Relaxed surfaces of Ta2NaLaO7 (Imma)

Miller indices refer to the conventional cell with roughly a = 7.5 Å, b = 7.4 Å, c = 10.5 Å. A slab's termination, or an adsorbate's site, needn't be the most stable one. Unless it was free, the lattice is the bulk crystal's, which may come from another functional.

A (100) slab (6 La, 6 Na, 42 O and 12 Ta atoms), relaxed in r2SCAN:
66
Lattice="7.4386 0 0 0 10.4983 0 0 0 26.8964" pbc="T T F"
O 0.239 3.653 7.37
O 3.481 3.653 7.37
La 5.579 2.378 7.678
O 3.923 0.538 8.219
O 7.235 0.538 8.219
Ta 1.86 3.872 8.229
O 1.86 5.456 9.193
O 5.579 3.36 9.586
O 1.86 2.7 9.707
Na 4.102 5.106 9.718
Na 7.056 5.106 9.718
O 5.579 6.71 9.84
O 1.86 9.573 9.794
Ta 0.033 10.347 9.869
Ta 3.686 10.347 9.869
O 5.579 0.215 10.28
O 4.046 8.703 10.952
O 7.112 8.703 10.952
O 0.418 1.092 11.217
O 3.301 1.092 11.217
Ta 5.579 7.561 11.44
La 1.86 7.544 11.466
La 5.579 2.309 11.615
Ta 1.86 2.449 11.646
O 0.414 3.659 12.035
O 3.306 3.659 12.035
O 4.065 6.27 12.023
O 7.093 6.27 12.023
O 5.579 1.049 13.448
O 1.86 1.714 13.448
O 5.579 4.272 13.448
Ta 3.741 5.047 13.448
Ta 7.417 5.047 13.448
O 1.86 5.636 13.448
O 5.579 8.139 13.448
O 1.86 8.552 13.448
Na 3.856 10.005 13.448
Na 7.302 10.005 13.448
O 0.414 3.659 14.861
O 3.306 3.659 14.861
O 4.065 6.27 14.874
O 7.093 6.27 14.874
La 5.579 2.309 15.282
Ta 1.86 2.449 15.25
La 1.86 7.544 15.43
Ta 5.579 7.561 15.456
O 0.418 1.092 15.68
O 3.301 1.092 15.68
O 4.046 8.703 15.945
O 7.112 8.703 15.945
O 5.579 0.215 16.616
Ta 0.033 10.347 17.027
Ta 3.686 10.347 17.027
O 5.579 6.71 17.056
O 1.86 9.573 17.103
O 1.86 2.7 17.189
Na 4.102 5.106 17.179
Na 7.056 5.106 17.179
O 5.579 3.36 17.311
O 1.86 5.456 17.704
O 3.923 0.538 18.678
O 7.235 0.538 18.678
Ta 1.86 3.872 18.668
La 5.579 2.378 19.218
O 0.239 3.653 19.526
O 3.481 3.653 19.526

A (100) slab (6 La, 6 Na, 42 O and 12 Ta atoms), relaxed in r2SCAN with the first 22 atoms held:
66
Lattice="7.4386 0 0 0 10.4983 0 0 0 25.4993" pbc="T T F"
Na 0 0 11.572
Na 3.719 0 11.572
O 5.579 1.391 11.572
O 1.86 2 11.572
O 5.579 4.535 11.572
Ta 0 5.249 11.572
Ta 3.719 5.249 11.572
O 1.86 5.964 11.572
O 5.579 8.498 11.572
O 1.86 9.107 11.572
O 0.428 3.923 12.969
O 3.291 3.923 12.969
O 4.147 6.575 12.969
O 7.01 6.575 12.969
Ta 1.86 2.625 13.448
La 5.579 2.625 13.448
La 1.86 7.874 13.448
Ta 5.579 7.874 13.448
O 0.428 1.326 13.927
O 3.291 1.326 13.927
O 4.147 9.172 13.927
O 7.01 9.172 13.927
O 5.579 0.328 7.518
O 1.86 10.17 7.518
Na 0 5.249 7.65
Na 3.719 5.249 7.65
O 1.86 2.928 7.885
O 5.579 4.004 7.929
O 1.86 6.494 7.929
O 5.579 7.57 7.885
Ta 0 0 8.106
Ta 3.719 0 8.106
O 0.275 1.311 9.285
O 3.444 1.311 9.285
O 3.994 9.187 9.285
O 7.164 9.187 9.285
La 5.579 2.826 9.597
La 1.86 7.672 9.597
Ta 1.86 2.797 9.674
Ta 5.579 7.702 9.674
O 0.426 3.97 10.128
O 3.294 3.97 10.128
O 4.145 6.528 10.128
O 7.013 6.528 10.128
O 1.86 3.493 15.271
O 5.579 7.005 15.271
Ta 0 0 15.424
Ta 3.719 0 15.424
O 5.579 0.797 15.361
O 1.86 9.702 15.361
O 5.579 3.803 15.512
O 1.86 6.695 15.512
Na 0 5.249 15.635
Na 3.719 5.249 15.635
O 0.526 1.265 16.746
O 3.193 1.265 16.746
O 4.245 9.233 16.746
O 6.913 9.233 16.746
Ta 1.86 2.827 17.024
Ta 5.579 7.671 17.024
La 5.579 2.676 17.265
La 1.86 7.822 17.265
O 0.365 3.637 17.763
O 3.354 3.637 17.763
O 4.084 6.861 17.763
O 7.074 6.861 17.763

A (101) slab (8 La, 8 Na, 56 O and 16 Ta atoms), relaxed in r2SCAN with the first 32 atoms held:
88
Lattice="7.4475 0 0 0.0178 12.8891 0 0 0 27.8686" pbc="T T F"
Ta 1.809 1.043 12.036
La 5.533 1.043 12.036
Ta 3.676 4.265 12.036
Ta 7.399 4.265 12.036
La 1.818 7.488 12.036
Ta 5.542 7.488 12.036
Ta 3.685 10.71 12.036
Ta 7.408 10.71 12.036
O 5.547 3.692 12.401
O 4.117 6.172 12.401
O 1.832 10.136 12.401
O 0.402 12.616 12.401
O 6.974 6.167 12.451
O 3.259 12.611 12.451
O 1.826 1.547 13.944
O 0.397 4.027 13.944
O 3.17 3.974 13.925
O 5.559 7.992 13.944
O 6.903 10.419 13.925
O 4.129 10.472 13.944
O 5.457 0.999 14.279
O 1.742 7.444 14.279
Ta 1.785 3.176 15.088
Na 5.509 3.176 15.088
Na 3.652 6.398 15.088
La 7.375 6.398 15.088
Na 1.794 9.62 15.088
Ta 5.518 9.62 15.088
La 3.66 12.842 15.088
Na 7.384 12.842 15.088
O 5.561 5.352 15.897
O 1.846 11.797 15.897
O 5.502 5.344 7.571
O 2.071 10.285 7.91
O 0.631 12.712 7.905
O 1.825 3.167 8.409
O 5.583 9.676 8.414
La 0.195 2.02 8.726
La 3.782 8.854 8.785
Na 0.105 8.759 8.902
Ta 1.628 11.666 9.025
Na 5.758 11.812 9.019
Na 3.604 2.172 9.247
Na 1.873 5.228 9.16
Ta 5.53 5.341 9.32
O 5.605 1.192 9.79
O 1.966 7.462 9.793
O 7.046 4.481 10.037
O 4.036 4.48 10.06
O 5.536 7.076 10.052
O 0.314 10.893 10.117
O 1.897 0.519 10.156
O 3.278 11.035 10.174
O 0.395 2.394 11.633
O 3.253 2.385 11.69
O 1.807 4.85 11.677
O 4.137 8.804 11.652
O 6.976 8.785 11.708
O 5.558 11.289 11.727
O 0.184 2.244 16.059
O 3.028 2.24 16.195
O 1.588 4.75 16.194
O 4.024 8.645 16.151
O 6.977 8.704 16.194
O 5.418 11.071 16.253
O 3.896 0.044 17.816
Ta 7.291 2.03 17.832
O 0.178 6.567 17.752
O 6.811 0.111 17.882
O 5.405 2.558 17.853
O 3.171 6.573 17.9
Ta 3.664 8.447 17.935
La 5.355 5.11 18.049
Ta 7.263 8.479 18.004
O 1.713 8.887 18.113
La 1.673 11.761 18.074
Ta 3.525 1.984 18.432
Ta 1.668 5.227 18.403
O 1.574 1.38 18.466
O 0.178 3.844 18.469
O 3.159 3.955 18.492
O 3.906 10.273 18.514
O 6.911 10.295 18.511
Ta 5.381 11.706 18.475
O 5.441 7.899 18.569
O 1.515 5.835 20.027
O 3.869 1.758 20.109
O 5.421 12.04 20.165

A (301) slab (10 La, 10 Na, 70 O and 20 Ta atoms), relaxed in r2SCAN with the first 43 atoms held:
110
Lattice="7.4386 0 0 3.7193 16.1882 0 0 0 27.6491" pbc="T T F"
La 1.86 6.355 11.635
Ta 5.579 6.355 11.635
Ta 3.719 14.449 11.635
Ta 7.439 14.449 11.635
O 9.298 15.144 11.801
O 1.86 1.421 12.388
O 4.147 7.507 12.402
O 7.01 7.507 12.402
O 5.579 2.013 12.529
O 3.291 12.835 12.687
O 7.867 12.835 12.687
Na 3.719 3.367 12.852
Na 7.439 3.367 12.852
La 5.579 11.461 12.852
Ta 9.298 11.461 12.852
O 3.291 10.087 13.017
O 7.867 10.087 13.017
O 1.86 4.72 13.174
O 5.579 5.313 13.315
O 4.147 15.415 13.301
O 7.01 15.415 13.301
O 1.86 7.778 13.903
Ta 1.86 0.379 14.068
La 5.579 0.379 14.068
Ta 3.719 8.473 14.068
Ta 7.439 8.473 14.068
O 5.579 9.168 14.234
O 0.428 1.531 14.835
O 3.291 1.531 14.835
O 9.298 11.633 14.821
O 5.579 12.226 14.962
O 4.147 6.859 15.12
O 7.01 6.859 15.12
La 1.86 5.485 15.285
Ta 5.579 5.485 15.285
Na 3.719 13.579 15.285
Na 7.439 13.579 15.285
O 4.147 4.111 15.45
O 7.01 4.111 15.45
O 9.298 14.933 15.607
O 3.291 9.439 15.735
O 7.867 9.439 15.735
O 5.579 15.525 15.749
O 6.964 7.989 7.347
O 4.052 8.032 7.533
O 4.164 5.426 7.846
La 1.77 7.159 7.828
O 7.02 5.452 7.896
Ta 5.529 7.041 7.978
O 7.872 11.611 8.282
Na 3.671 15.439 8.286
Na 7.5 15.423 8.291
O 5.581 0.318 8.403
O 3.385 11.467 8.426
O 1.867 0.32 8.581
La 5.639 12.23 9.137
O 5.583 3.612 9.269
Ta 3.767 4.276 9.315
Ta 7.392 4.277 9.336
O 1.865 4.964 9.294
Ta 9.329 12.168 9.299
O 3.203 2.557 9.771
O 7.966 2.551 9.775
O 9.23 7.877 9.799
O 5.602 7.268 9.857
O 3.253 13.618 9.887
O 7.901 13.595 9.921
Na 3.649 9.462 10.074
Ta 1.862 1.061 10.252
La 5.582 1.217 10.291
Na 7.531 9.391 10.49
O 5.625 10.691 10.522
O 4.065 16.12 10.678
O 7.101 16.123 10.679
O 9.268 11.066 10.805
O 4.078 5.186 10.927
O 7.086 5.177 10.952
O 5.577 13.714 11.376
O 5.56 1.726 16.323
Ta 3.702 2.48 16.563
Ta 7.413 2.492 16.554
O 1.841 3.202 16.714
Ta 9.332 10.408 16.732
La 5.586 10.5 16.783
O 5.578 5.794 17.219
O 3.997 14.295 17.165
O 1.84 6.072 17.517
O 3.298 11.687 17.496
O 0.403 0.86 17.599
O 3.184 0.88 17.595
O 7.917 11.582 17.551
La 9.237 15.686 17.624
Ta 5.495 15.648 17.68
O 5.586 8.775 17.831
Na 3.682 7.682 18.08
Na 7.514 7.723 18.053
O 9.352 9.219 18.053
O 7.098 14.545 18.133
O 4.232 3.364 18.163
O 6.907 3.378 18.153
Ta 3.86 13.178 18.625
Ta 5.562 4.84 18.819
O 5.575 12.304 18.823
La 1.835 4.63 19.016
Ta 7.512 12.752 19.001
O 9.455 13.596 19.022
O 4.711 14.872 19.324
O 7.066 5.446 19.715
O 4.05 5.472 19.685
O 7.704 12.221 20.638
